Relaxed point defects in ZnHg3Te4 (I-42m)

Each is one defect in a periodic cell, named by the atoms that it adds and removes. Nearby atoms may have rearranged, and its site needn't be the most stable one. Unless it was free, the lattice is the bulk crystal's, which may come from another functional.

One Te vacancy (Hg18Te23Zn6, charge +2), relaxed in r2SCAN+rVV10:
47
Lattice="3.2063 -9.6188 -6.402 3.2063 9.6188 -6.402 9.6188 -3.2063 6.402" pbc="T T T"
Hg 6.424 -3.267 -9.655
Hg 10.023 -0.312 -9.214
Hg 6.088 3.586 -9.216
Te 4.703 -4.747 -7.954
Te 8.029 -1.703 -7.929
Te 4.714 1.607 -7.922
Hg 6.833 -6.03 -6.755
Zn 3.265 -3.164 -6.426
Zn 9.611 -3.199 -6.423
Zn 9.61 3.187 -6.39
Hg 6.465 0.032 -6.317
Hg 12.8 -0.033 -6.298
Hg 6.359 6.337 -6.306
Te 11.084 -1.668 -4.867
Te 4.719 -1.644 -4.883
Te 4.704 4.635 -4.87
Te 8.157 -4.657 -4.775
Te 14.481 -4.746 -4.841
Te 8.128 1.694 -4.844
Hg 3.141 0.038 -3.263
Hg 9.719 -6.426 -3.223
Hg 12.756 -3.184 -3.246
Hg 6.389 -3.108 -3.218
Hg 6.451 3.193 -3.181
Hg 9.616 0.01 -3.139
Te 11.239 -11.256 -1.575
Te 1.575 -1.573 -1.561
Te 4.882 1.468 -1.563
Te 8.021 -7.864 -1.486
Te 11.325 -4.882 -1.527
Te 4.958 -4.827 -1.496
Te 7.933 -1.52 -1.507
Te 11.323 1.548 -1.55
Te 7.933 4.904 -1.529
Zn 12.423 6.018 -0.427
Zn 12.801 -0.025 -0.065
Hg 9.599 -3.243 0
Zn 6.435 0.015 -0.007
Hg 9.609 3.192 -0.008
Te 11.352 -7.939 1.467
Te 7.927 -4.901 1.527
Te 4.859 -1.511 1.471
Te 11.278 -1.525 1.468
Te 7.951 1.502 1.514
Hg 9.633 -6.432 3.142
Hg 6.376 -3.221 3.145
Hg 9.646 -0.046 3.151

One Te vacancy (Hg18Te23Zn6, charge -2), relaxed in r2SCAN+rVV10:
47
Lattice="3.2063 -9.6188 -6.402 3.2063 9.6188 -6.402 9.6188 -3.2063 6.402" pbc="T T T"
Hg 6.505 -3.267 -9.301
Te 8.23 -1.375 -8.16
Te 4.906 1.889 -8.078
Te 4.843 -4.898 -7.654
Zn 9.582 -2.993 -6.526
Hg 6.363 0.042 -6.509
Zn 3.27 3.175 -6.458
Zn 3.212 -3.27 -6.291
Hg 6.35 -6.727 -5.764
Te 8.135 -4.558 -4.9
Te 4.779 -1.65 -4.85
Te 11.208 -1.662 -4.886
Te 8.098 1.711 -4.886
Te 4.686 4.77 -4.858
Te 14.432 -4.891 -4.736
Hg 3.405 -7.885 -4.597
Hg 6.385 -8.73 -3.865
Hg 9.648 0.014 -3.23
Hg 6.373 3.197 -3.225
Hg 9.509 6.477 -3.24
Hg 9.533 -6.284 -3.128
Hg 6.358 -3.283 -3.061
Hg 12.914 -3.118 -3.07
Hg 3.261 0.026 -3.139
Te 4.707 -5.083 -1.723
Te 11.212 -11.257 -1.545
Te 7.892 -7.913 -1.487
Te 11.375 -4.905 -1.47
Te 7.975 -1.527 -1.508
Te 11.29 1.551 -1.504
Te 7.883 4.92 -1.515
Te 1.501 -1.452 -1.433
Te 4.878 1.588 -1.435
Zn 6.35 -6.288 -0.063
Hg 3.324 -3.309 -0.058
Zn 6.387 -0.055 -0.013
Zn 12.528 6.275 -0.018
Hg 9.652 -3.226 0.07
Hg 9.502 3.155 0.074
Hg 9.7 -9.414 0.156
Te 11.341 -1.489 1.548
Te 4.74 -1.443 1.527
Te 7.911 -4.879 1.569
Te 7.845 1.491 1.636
Te 11.527 -8.045 1.763
Hg 9.701 -6.432 3.197
Hg 9.697 0.065 3.283

One Te vacancy (Hg18Te23Zn6, charge -1, atomic moments summing to 0.6 μB), relaxed in r2SCAN+rVV10:
47
Lattice="3.2063 -9.6188 -6.402 3.2063 9.6188 -6.402 9.6188 -3.2063 6.402" pbc="T T T"
Hg 6.529 -3.24 -9.321
Te 8.237 -1.389 -8.132
Te 4.945 1.891 -8.123
Te 4.844 -4.878 -7.686
Zn 9.535 -3.036 -6.508
Hg 6.347 0.034 -6.526
Zn 3.296 3.162 -6.484
Zn 3.209 -3.282 -6.281
Hg 12.824 0.159 -6.231
Hg 6.416 -6.689 -5.929
Te 4.78 -1.661 -4.857
Te 11.153 -1.697 -4.857
Te 8.062 1.707 -4.884
Te 4.679 4.755 -4.855
Te 8.113 -4.609 -4.838
Te 14.472 -4.822 -4.728
Hg 3.576 -7.757 -4.574
Hg 6.394 -8.75 -3.891
Hg 3.225 -0.009 -3.173
Hg 9.618 0.035 -3.229
Hg 6.361 3.205 -3.208
Hg 9.531 6.453 -3.177
Hg 9.576 -6.314 -3.098
Hg 6.328 -3.272 -3.035
Hg 12.894 -3.106 -3.039
Te 4.667 -5.06 -1.712
Te 11.231 -11.217 -1.523
Te 7.855 -7.902 -1.512
Te 11.376 -4.901 -1.451
Te 7.967 -1.528 -1.506
Te 4.878 1.518 -1.45
Te 11.297 1.536 -1.505
Te 7.877 4.905 -1.49
Te 1.499 -1.472 -1.446
Zn 6.305 -6.281 -0.067
Hg 3.303 -3.295 -0.025
Zn 6.41 -0.069 0.026
Zn 12.545 6.3 -0.04
Hg 9.645 -3.213 0.078
Hg 9.56 3.18 0.071
Te 11.359 -1.49 1.531
Te 7.894 -4.876 1.558
Te 4.757 -1.444 1.562
Te 7.88 1.512 1.62
Te 11.481 -8.072 1.728
Hg 9.666 -6.433 3.196
Hg 9.714 0.072 3.255

One Te vacancy (Hg18Te23Zn6, charge -3, atomic moments summing to 0.6 μB), relaxed in r2SCAN+rVV10:
47
Lattice="3.2063 -9.6188 -6.402 3.2063 9.6188 -6.402 9.6188 -3.2063 6.402" pbc="T T T"
Hg 6.47 -3.209 -9.408
Te 8.233 -1.488 -8.063
Te 4.932 1.868 -8.072
Te 4.828 -4.789 -7.744
Hg 6.394 0.026 -6.496
Zn 9.605 -3.077 -6.436
Zn 3.304 3.158 -6.449
Zn 3.223 -3.224 -6.319
Hg 6.043 -6.835 -5.716
Te 8.111 -4.655 -4.948
Te 11.242 -1.648 -4.89
Te 8.13 1.713 -4.891
Te 4.728 4.778 -4.881
Te 14.417 -4.839 -4.806
Te 4.788 -1.638 -4.832
Hg 3.339 -7.882 -4.67
Hg 6.021 -8.796 -3.608
Hg 9.663 0.008 -3.23
Hg 6.367 3.165 -3.218
Hg 9.504 -6.299 -3.139
Hg 6.417 -3.322 -3.117
Hg 12.901 -3.11 -3.063
Hg 3.304 0.054 -3.104
Te 4.778 -5.109 -1.72
Te 11.196 -11.233 -1.601
Te 7.961 -7.96 -1.464
Te 11.347 -4.887 -1.476
Te 7.964 -1.525 -1.523
Te 11.325 1.536 -1.507
Te 7.907 4.914 -1.535
Te 1.54 -1.447 -1.408
Te 4.861 1.64 -1.394
Zn 6.436 -6.321 -0.068
Zn 12.515 6.31 -0.101
Hg 3.445 -3.322 -0.038
Zn 6.357 -0.058 -0.036
Hg 9.508 3.143 0.049
Hg 9.65 -3.196 0.075
Hg 9.781 -9.368 0.194
Te 4.708 -1.385 1.547
Te 7.938 -4.88 1.583
Te 11.356 -1.479 1.562
Te 7.838 1.487 1.598
Te 11.604 -7.997 1.801
Hg 6.278 -3.112 3.106
Hg 9.746 -6.407 3.226
Hg 9.692 0.115 3.268

One Zn vacancy (Hg18Te24Zn5, charge -2), relaxed in r2SCAN+rVV10:
47
Lattice="3.2063 -9.6188 -6.402 3.2063 9.6188 -6.402 9.6188 -3.2063 6.402" pbc="T T T"
Hg 6.258 -3.143 -9.66
Te 8.096 -1.698 -7.982
Te 4.724 1.698 -7.976
Te 4.744 -4.768 -7.935
Zn 9.632 -3.198 -6.436
Hg 6.429 0.015 -6.447
Hg 6.366 -6.497 -6.255
Te 4.581 -8.244 -5.049
Te 14.656 -4.599 -5.026
Te 8.105 -4.73 -4.884
Te 4.727 -1.678 -4.896
Te 11.161 -1.698 -4.879
Te 8.098 1.687 -4.861
Te 4.709 4.751 -4.872
Hg 6.329 -9.507 -3.3
Hg 3.352 -6.497 -3.288
Hg 12.924 -3.328 -3.282
Hg 9.626 -6.42 -3.174
Hg 6.404 -3.21 -3.205
Hg 9.666 -0.007 -3.193
Hg 6.394 3.241 -3.193
Hg 3.128 -0.144 -3.128
Te 4.861 1.521 -1.554
Te 7.912 -7.948 -1.53
Te 4.873 -4.891 -1.524
Te 11.314 -4.869 -1.522
Te 7.948 -1.53 -1.523
Te 11.31 1.554 -1.526
Te 7.969 4.885 -1.523
Te 11.424 -11.431 -1.384
Te 1.381 -1.387 -1.38
Hg 9.687 -9.682 -0.109
Hg 3.124 -3.129 -0.091
Zn 6.423 -6.398 0.006
Zn 12.837 -6.448 -0.028
Zn 6.38 0 -0.031
Zn 12.825 0 -0.016
Hg 9.631 -3.205 0.097
Hg 9.688 3.26 0.165
Te 11.314 -7.955 1.521
Te 4.877 -1.524 1.524
Te 7.924 1.508 1.522
Te 7.931 -4.908 1.586
Te 11.322 -1.5 1.579
Hg 9.787 -6.366 3.272
Hg 6.476 -3.072 3.271
Hg 9.488 -0.07 3.285

One interstitial Te atom (Hg18Te25Zn6, charge -2), relaxed in r2SCAN+rVV10:
49
Lattice="3.2063 -9.6188 -6.402 3.2063 9.6188 -6.402 9.6188 -3.2063 6.402" pbc="T T T"
Hg 6.089 3.419 -9.665
Hg 9.683 -0.069 -9.554
Hg 6.43 -3.329 -9.399
Te 4.821 1.532 -7.951
Te 8.168 -1.762 -7.853
Te 4.701 -4.87 -7.802
Zn 9.734 2.895 -6.515
Zn 9.733 -3.327 -6.413
Hg 6.528 -6.517 -6.262
Hg 6.469 -0.137 -6.269
Zn 3.646 -9.739 -6.112
Hg 6.683 5.733 -6.062
Te 4.556 -1.666 -4.858
Te 11.233 -1.686 -4.944
Te 8.048 -4.633 -4.807
Te 8.096 1.665 -4.842
Te 4.558 4.515 -4.812
Te 14.73 -4.762 -4.676
Te 4.75 -7.944 -4.609
Hg 9.599 -6.476 -3.204
Hg 12.761 -3.265 -3.233
Hg 6.253 -3.121 -3.191
Hg 9.767 0.03 -3.211
Hg 2.967 0.079 -3.156
Hg 6.481 3.327 -3.078
Te 11.68 1.506 -1.787
Te 7.972 -1.492 -1.652
Te 4.968 -5.128 -1.633
Te 4.859 1.524 -1.63
Te 8.158 5.008 -1.636
Te 8.17 -8.193 -1.472
Te 11.293 -4.942 -1.517
Te 1.667 -1.746 -1.416
Zn 12.817 -0.206 -0.126
Zn 6.617 0.147 -0.128
Hg 10.223 -9.922 0.041
Hg 9.519 -3.29 -0.024
Zn 12.733 -6.539 0.055
Hg 10.344 2.844 0.185
Te 7.703 2.572 0.709
Te 4.091 -1.264 0.797
Te 7.457 -4.694 1.289
Te 11.165 -1.521 1.462
Te 10.983 -7.712 1.602
Te 7.041 -0.33 2.369
Hg 5.724 -2.643 3.049
Hg 9.242 -5.251 3.241
Hg 9.547 -0.126 3.466
Te 8.374 -2.259 5.107

One interstitial Hg atom (Hg19Te24Zn6, charge +2), relaxed in r2SCAN+rVV10:
49
Lattice="3.2063 -9.6188 -6.402 3.2063 9.6188 -6.402 9.6188 -3.2063 6.402" pbc="T T T"
Hg 6.459 -3.204 -9.578
Hg 6.422 3.184 -9.525
Te 4.765 -4.701 -7.922
Te 8.106 -1.662 -7.933
Te 4.713 1.674 -7.914
Hg 6.352 -6.461 -6.372
Zn 9.642 -3.171 -6.443
Hg 6.467 0.043 -6.413
Hg 12.83 -0.01 -6.373
Hg 6.429 6.401 -6.333
Te 8.138 -4.766 -4.961
Te 4.68 -8.098 -4.86
Te 14.557 -4.728 -4.852
Te 4.721 -1.654 -4.944
Te 11.155 -1.705 -4.879
Te 8.095 1.723 -4.876
Te 4.7 4.734 -4.885
Hg 6.235 -3.442 -3.444
Hg 6.383 -9.638 -3.257
Hg 12.882 -3.179 -3.25
Hg 9.612 -0.005 -3.299
Hg 6.384 3.225 -3.255
Hg 9.556 6.438 -3.174
Hg 9.432 -6.203 -2.972
Hg 3.42 -0.261 -2.933
Te 7.842 -1.626 -1.632
Te 11.383 1.63 -1.634
Te 7.897 4.884 -1.557
Te 11.262 -11.312 -1.539
Te 7.92 -8.004 -1.535
Te 4.893 -4.888 -1.497
Te 11.37 -4.853 -1.54
Te 1.475 -1.559 -1.461
Te 4.916 1.574 -1.514
Zn 6.437 -6.458 -0.05
Zn 12.785 -12.787 -0.012
Zn 12.813 -6.439 -0.019
Hg 9.641 -3.309 0.043
Zn 6.406 0.003 -0.022
Hg 9.635 -0.005 -0.015
Zn 12.833 0.007 -0.024
Hg 9.618 3.342 0.021
Te 11.35 -7.984 1.515
Te 7.847 -4.865 1.515
Te 4.899 -1.504 1.517
Te 11.404 -1.606 1.638
Te 7.865 1.599 1.614
Hg 9.813 -6.19 2.93
Hg 9.637 -0.001 3.321

One interstitial Hg atom (Hg19Te24Zn6, charge +1, atomic moments summing to 0.6 μB), relaxed in r2SCAN+rVV10:
49
Lattice="3.2063 -9.6188 -6.402 3.2063 9.6188 -6.402 9.6188 -3.2063 6.402" pbc="T T T"
Hg 6.457 -3.2 -9.589
Hg 6.4 3.178 -9.554
Te 4.776 -4.716 -7.931
Te 8.107 -1.66 -7.93
Te 4.701 1.676 -7.918
Hg 6.388 -6.467 -6.388
Zn 9.628 -3.185 -6.427
Hg 6.443 0.033 -6.398
Hg 12.832 -0.008 -6.381
Hg 6.432 6.396 -6.341
Te 4.691 -8.098 -4.871
Te 8.114 -4.759 -4.939
Te 14.546 -4.725 -4.859
Te 4.702 -1.671 -4.946
Te 11.147 -1.696 -4.88
Te 8.09 1.717 -4.869
Te 4.704 4.723 -4.882
Hg 6.258 -3.385 -3.401
Hg 9.608 -0.007 -3.258
Hg 6.397 -9.624 -3.246
Hg 12.858 -3.193 -3.238
Hg 6.384 3.218 -3.227
Hg 9.572 6.427 -3.18
Hg 9.46 -6.269 -3.024
Hg 3.379 -0.183 -2.995
Te 7.803 -1.651 -1.672
Te 11.413 1.66 -1.674
Te 11.278 -11.313 -1.537
Te 7.895 -7.978 -1.503
Te 4.867 -4.902 -1.52
Te 11.333 -4.849 -1.54
Te 1.507 -1.556 -1.473
Te 4.953 1.539 -1.49
Te 7.905 4.887 -1.543
Zn 12.819 -6.433 -0.057
Zn 6.411 -6.418 -0.022
Hg 9.644 -3.233 0.035
Zn 6.46 -0.01 0.002
Hg 9.64 -0.008 -0.009
Zn 12.803 0.012 -0.027
Hg 9.623 3.29 0.02
Te 11.358 -7.971 1.487
Te 7.879 -4.844 1.506
Te 4.904 -1.506 1.522
Te 11.451 -1.628 1.681
Te 7.839 1.634 1.66
Hg 9.773 -6.255 2.985
Hg 9.639 0.001 3.28
Zn 9.599 -3.189 6.382

One interstitial Zn atom (Hg18Te24Zn7, charge +2), relaxed in r2SCAN+rVV10:
49
Lattice="3.2063 -9.6188 -6.402 3.2063 9.6188 -6.402 9.6188 -3.2063 6.402" pbc="T T T"
Hg 6.452 -3.215 -9.584
Hg 6.454 3.203 -9.533
Te 4.764 -4.706 -7.91
Te 8.1 -1.669 -7.938
Te 4.733 1.689 -7.926
Hg 6.376 -6.443 -6.358
Zn 3.201 -3.238 -6.393
Zn 9.641 -3.174 -6.446
Hg 6.458 0.035 -6.42
Hg 12.836 -0.003 -6.372
Zn 3.224 3.205 -6.433
Hg 6.421 6.409 -6.346
Te 4.698 -8.092 -4.862
Te 8.148 -4.75 -4.933
Te 4.729 -1.651 -4.921
Te 11.16 -1.706 -4.889
Te 8.094 1.715 -4.89
Te 4.701 4.732 -4.893
Te 14.555 -4.713 -4.84
Hg 6.301 -3.367 -3.376
Hg 6.384 -9.642 -3.252
Hg 9.611 -0.011 -3.318
Hg 6.39 3.219 -3.262
Hg 12.876 -3.162 -3.233
Hg 9.564 6.452 -3.193
Hg 9.483 -6.258 -3.023
Hg 3.345 -0.219 -2.989
Te 11.385 -4.886 -1.553
Te 7.894 4.896 -1.573
Te 11.263 -11.313 -1.535
Te 7.933 -8.001 -1.547
Te 4.911 -4.867 -1.498
Te 1.459 -1.555 -1.468
Te 7.949 -1.556 -1.534
Te 11.269 1.545 -1.54
Te 4.887 1.576 -1.548
Zn 6.437 -6.461 -0.057
Zn 6.373 0.016 -0.05
Zn 12.79 -12.781 0
Hg 9.64 -3.387 0.043
Zn 9.624 -0.006 0.011
Hg 9.615 3.387 0.02
Te 11.339 -7.983 1.537
Te 7.845 -4.903 1.54
Te 4.894 -1.499 1.504
Te 11.295 -1.539 1.538
Te 7.949 1.531 1.513
Hg 9.756 -6.268 3.009
Hg 9.63 0.006 3.334

Te in place of one Hg atom (Hg17Te25Zn6, charge +1, atomic moments summing to 0.6 μB), relaxed in r2SCAN+rVV10:
48
Lattice="3.2063 -9.6188 -6.402 3.2063 9.6188 -6.402 9.6188 -3.2063 6.402" pbc="T T T"
Hg 6.429 -3.254 -9.591
Te 8.303 -1.86 -7.974
Te 4.571 1.922 -7.989
Te 4.72 -4.744 -7.931
Te 6.059 -0.345 -6.739
Hg 6.374 -6.444 -6.389
Zn 9.735 -3.328 -6.328
Hg 12.807 -0.038 -6.345
Te 8.091 1.694 -4.969
Te 8.105 -4.788 -4.883
Te 4.749 4.731 -4.876
Te 4.722 -8.135 -4.847
Te 14.54 -4.712 -4.81
Te 4.593 -1.821 -4.77
Te 11.115 -1.694 -4.836
Hg 6.487 -9.559 -3.191
Hg 9.641 -6.46 -3.201
Hg 3.314 -6.356 -3.221
Hg 6.577 -3.245 -3.151
Hg 12.829 -3.19 -3.188
Hg 9.592 0.072 -3.238
Hg 6.457 3.176 -3.242
Hg 3.148 0.135 -3.135
Te 11.296 -4.882 -1.551
Te 11.277 1.584 -1.56
Te 7.972 4.855 -1.553
Te 11.303 -11.296 -1.493
Te 7.964 -7.923 -1.487
Te 4.9 -4.82 -1.519
Te 1.532 -1.508 -1.527
Te 7.969 -1.471 -1.528
Te 4.92 1.554 -1.524
Zn 12.74 -6.479 -0.061
Zn 6.426 -6.369 -0.033
Hg 3.209 -3.157 0.05
Hg 9.617 -3.216 -0.007
Zn 6.414 0.003 -0.005
Hg 9.656 3.244 0.035
Zn 12.815 6.396 -0.002
Zn 12.716 0.124 0.061
Te 7.93 -4.868 1.527
Te 11.264 -1.501 1.52
Te 7.95 1.522 1.511
Te 11.282 -7.951 1.551
Te 4.917 -1.506 1.55
Hg 9.63 -6.37 3.188
Hg 6.444 -3.191 3.226
Hg 9.578 -0.003 3.212

Te in place of one Zn atom (Hg18Te25Zn5, charge +1, atomic moments summing to 0.6 μB), loosely relaxed in r2SCAN+rVV10:
48
Lattice="3.2063 -9.6188 -6.402 3.2063 9.6188 -6.402 9.6188 -3.2063 6.402" pbc="T T T"
Hg 6.618 -3.301 -9.466
Te 4.767 -4.708 -7.881
Te 8.157 -1.612 -7.908
Te 4.771 1.723 -7.908
Zn 9.642 -3.193 -6.429
Hg 6.423 0.008 -6.357
Hg 6.433 -6.394 -6.302
Hg 12.69 0.166 -6.267
Hg 6.548 6.259 -6.288
Te 4.709 -8.134 -4.935
Te 8.139 -4.693 -4.869
Te 4.751 -1.697 -4.89
Te 11.125 -1.67 -4.861
Te 8.121 1.692 -4.873
Te 4.734 4.679 -4.877
Te 14.285 -4.982 -4.562
Hg 3.338 0.109 -3.269
Hg 6.41 -9.539 -3.219
Hg 3.279 -6.467 -3.22
Hg 9.65 -6.373 -3.192
Hg 6.453 -3.184 -3.212
Hg 9.619 0.018 -3.173
Hg 6.463 3.198 -3.196
Hg 12.738 -3.076 -3.071
Te 11.089 -10.94 -1.719
Te 1.812 -1.736 -1.703
Te 4.939 -4.906 -1.574
Te 7.913 -7.862 -1.548
Te 11.264 -4.862 -1.478
Te 7.938 -1.514 -1.523
Te 4.901 1.582 -1.509
Te 11.298 1.563 -1.525
Te 7.959 4.918 -1.535
Te 12.332 5.97 -0.414
Zn 6.412 -6.388 0
Zn 12.821 -6.387 -0.024
Zn 6.367 -0.033 -0.049
Zn 12.804 0.012 -0.039
Hg 9.487 3.113 0.005
Hg 9.539 -3.22 0.058
Te 11.372 -7.956 1.516
Te 4.838 -1.494 1.508
Te 11.311 -1.535 1.488
Te 7.845 1.466 1.545
Te 7.908 -4.899 1.587
Hg 9.645 -6.478 3.143
Hg 9.792 0.136 3.101
Hg 6.37 -3.155 3.171

Hg in place of one Te atom (Hg19Te23Zn6, charge -2), relaxed in r2SCAN+rVV10:
48
Lattice="3.2063 -9.6188 -6.402 3.2063 9.6188 -6.402 9.6188 -3.2063 6.402" pbc="T T T"
Hg 6.43 -3.259 -9.428
Hg 6.961 2.568 -9.129
Te 8.236 -1.496 -8.169
Te 4.61 1.634 -7.816
Te 4.901 -4.871 -7.738
Zn 9.594 -3.088 -6.557
Hg 6.45 -0.141 -6.467
Zn 3.261 -3.34 -6.377
Hg 6.581 -7.012 -5.812
Hg 4.01 -8.144 -5.36
Te 8.154 -4.639 -4.975
Te 8.179 1.666 -4.994
Te 14.473 -4.837 -4.898
Te 4.74 -1.713 -4.855
Te 11.16 -1.685 -4.916
Te 4.692 4.768 -4.911
Hg 6.46 3.174 -3.378
Hg 6.117 -8.517 -3.331
Hg 9.607 -6.28 -3.211
Hg 6.49 -3.231 -3.215
Hg 12.849 -3.223 -3.248
Hg 9.613 -0.012 -3.22
Hg 3.271 0.06 -3.195
Te 11.086 -11.289 -1.76
Te 1.483 -1.52 -1.632
Te 5.019 1.546 -1.617
Te 11.284 1.555 -1.569
Te 7.894 4.898 -1.611
Te 11.399 -4.938 -1.484
Te 7.997 -1.569 -1.488
Te 8.101 -7.863 -1.397
Te 4.925 -4.763 -1.414
Zn 12.43 6.208 -0.383
Zn 6.545 -6.289 0.014
Zn 6.369 -0.075 -0.043
Zn 12.732 0.028 0.027
Hg 9.506 3.169 0.006
Hg 9.691 -3.277 0.053
Hg 3.198 -3.068 0.073
Hg 9.807 -9.606 0.16
Te 7.863 1.49 1.548
Te 11.253 -1.477 1.594
Te 4.603 -1.186 1.586
Te 11.632 -8.167 1.707
Te 7.972 -4.848 1.655
Hg 6.109 -3.083 2.965
Hg 9.781 -6.576 3.081
Hg 9.658 0.14 3.326

Hg in place of one Te atom (Hg19Te23Zn6, charge -4), loosely relaxed in r2SCAN+rVV10:
48
Lattice="3.2063 -9.6188 -6.402 3.2063 9.6188 -6.402 9.6188 -3.2063 6.402" pbc="T T T"
Hg 6.702 -2.83 -9.604
Hg 7.24 1.582 -9.545
Te 4.834 -4.312 -8.047
Te 8.37 -1.269 -8.014
Te 4.683 1.951 -7.781
Zn 9.521 -3.019 -6.419
Hg 6.408 0.067 -6.439
Hg 4.884 -6.411 -5.714
Hg 5.146 -9.432 -5.462
Te 8.063 -4.709 -5.051
Te 14.444 -4.632 -4.909
Te 4.71 4.828 -4.886
Te 4.76 -1.634 -4.847
Te 11.159 -1.638 -4.806
Te 8.056 1.796 -4.804
Hg 7.239 -7.979 -4.217
Hg 12.834 2.697 -3.425
Hg 6.44 -3.343 -3.225
Hg 9.558 0.046 -3.167
Hg 9.49 -6.076 -3.051
Hg 6.183 3.151 -3.082
Hg 12.937 -3.003 -3.03
Hg 3.334 0.01 -3.037
Te 1.552 -1.889 -1.839
Te 4.887 -5.163 -1.744
Te 11.43 -11.273 -1.569
Te 7.855 -1.515 -1.506
Te 7.846 4.986 -1.54
Te 11.306 -4.722 -1.409
Te 11.142 1.612 -1.407
Te 8.092 -7.946 -1.3
Te 4.668 1.682 -1.26
Zn 12.72 5.993 -0.44
Hg 3.483 -3.384 -0.14
Zn 12.754 -6.405 0.042
Zn 6.455 -6.344 -0.004
Zn 6.212 -0.077 0.004
Zn 12.64 0.047 0.134
Hg 9.824 -9.593 0.194
Hg 9.554 -3.083 0.15
Hg 9.334 3.344 0.228
Te 7.998 -4.959 1.599
Te 4.784 -1.625 1.594
Te 7.704 1.542 1.626
Te 11.715 -8.179 1.696
Te 11.226 -1.464 1.742
Hg 6.479 -3.172 3.184
Hg 9.679 0.359 3.296

Hg in place of one Te atom (Hg19Te23Zn6, charge -1, atomic moments summing to 0.6 μB), relaxed in r2SCAN+rVV10:
48
Lattice="3.2063 -9.6188 -6.402 3.2063 9.6188 -6.402 9.6188 -3.2063 6.402" pbc="T T T"
Hg 6.575 -3.262 -9.373
Hg 6.693 2.979 -9.412
Te 8.309 -1.446 -8.183
Te 4.754 1.572 -7.863
Te 4.801 -4.862 -7.808
Zn 9.593 -3.065 -6.561
Hg 6.529 -0.214 -6.425
Zn 3.227 3.168 -6.436
Hg 6.57 -6.545 -6.26
Zn 3.239 -3.292 -6.349
Hg 12.973 -0.104 -6.282
Hg 6.441 6.52 -6.263
Hg 4.073 -8.182 -5.341
Te 8.246 -4.62 -4.891
Te 11.15 -1.714 -4.865
Te 8.122 1.636 -4.893
Te 4.714 4.712 -4.884
Te 14.504 -4.91 -4.827
Te 4.764 -1.742 -4.832
Hg 6.427 -7.835 -3.761
Hg 12.835 3.108 -3.265
Hg 6.453 3.193 -3.265
Hg 6.486 -3.264 -3.174
Hg 12.88 -3.24 -3.238
Hg 3.219 -0.015 -3.201
Hg 9.622 -0.026 -3.174
Hg 9.611 -6.39 -3.086
Te 11.143 -11.381 -1.716
Te 1.505 -1.592 -1.592
Te 4.965 1.473 -1.573
Te 11.392 -4.923 -1.478
Te 7.966 -1.567 -1.462
Te 11.294 1.505 -1.51
Te 7.921 4.885 -1.543
Te 7.97 -7.996 -1.402
Te 4.927 -4.812 -1.396
Zn 12.476 6.116 -0.3
Zn 6.479 -6.404 0.04
Zn 6.34 -0.133 0.039
Hg 9.651 -3.287 0.072
Hg 9.52 3.134 0.065
Te 11.317 -1.524 1.539
Te 11.444 -8.064 1.635
Te 7.892 -4.865 1.615
Te 7.847 1.46 1.582
Te 4.58 -1.205 1.657
Hg 6.102 -3.095 2.996
Hg 9.636 -0.004 3.234

Hg in place of one Te atom (Hg19Te23Zn6, charge -3, atomic moments summing to 0.6 μB), relaxed in r2SCAN+rVV10:
48
Lattice="3.2063 -9.6188 -6.402 3.2063 9.6188 -6.402 9.6188 -3.2063 6.402" pbc="T T T"
Hg 6.406 -3.252 -9.45
Hg 6.919 2.615 -9.248
Te 8.245 -1.527 -8.164
Te 4.619 1.639 -7.791
Te 4.889 -4.846 -7.744
Zn 9.589 -3.083 -6.529
Hg 6.469 -0.149 -6.486
Zn 3.261 -3.309 -6.386
Hg 6.536 -6.989 -5.846
Hg 3.995 -8.098 -5.395
Te 8.169 -4.652 -4.96
Te 8.184 1.666 -4.995
Te 14.484 -4.802 -4.904
Te 4.757 -1.708 -4.852
Te 11.171 -1.668 -4.905
Te 4.686 4.767 -4.914
Hg 6.107 -8.582 -3.382
Hg 6.455 3.179 -3.378
Hg 9.596 -6.303 -3.176
Hg 6.486 -3.257 -3.206
Hg 12.867 -3.2 -3.229
Hg 3.27 0.049 -3.176
Hg 9.631 0.011 -3.212
Te 11.076 -11.295 -1.733
Te 1.475 -1.542 -1.637
Te 5.033 1.538 -1.603
Te 7.885 4.897 -1.597
Te 11.399 -4.918 -1.483
Te 7.999 -1.558 -1.501
Te 11.292 1.564 -1.543
Te 8.102 -7.883 -1.379
Te 4.928 -4.794 -1.426
Zn 12.463 6.212 -0.383
Zn 6.548 -6.304 0.007
Hg 9.675 -3.265 0.046
Hg 3.216 -3.088 0.048
Zn 6.376 -0.09 -0.027
Zn 12.723 0.005 0.046
Hg 9.508 3.188 0.029
Hg 9.805 -9.573 0.175
Te 7.964 -4.859 1.638
Te 11.234 -1.485 1.623
Te 4.643 -1.248 1.583
Te 7.86 1.493 1.563
Te 11.638 -8.118 1.695
Hg 6.143 -3.113 2.978
Hg 9.771 -6.586 3.059
Hg 9.631 0.142 3.348
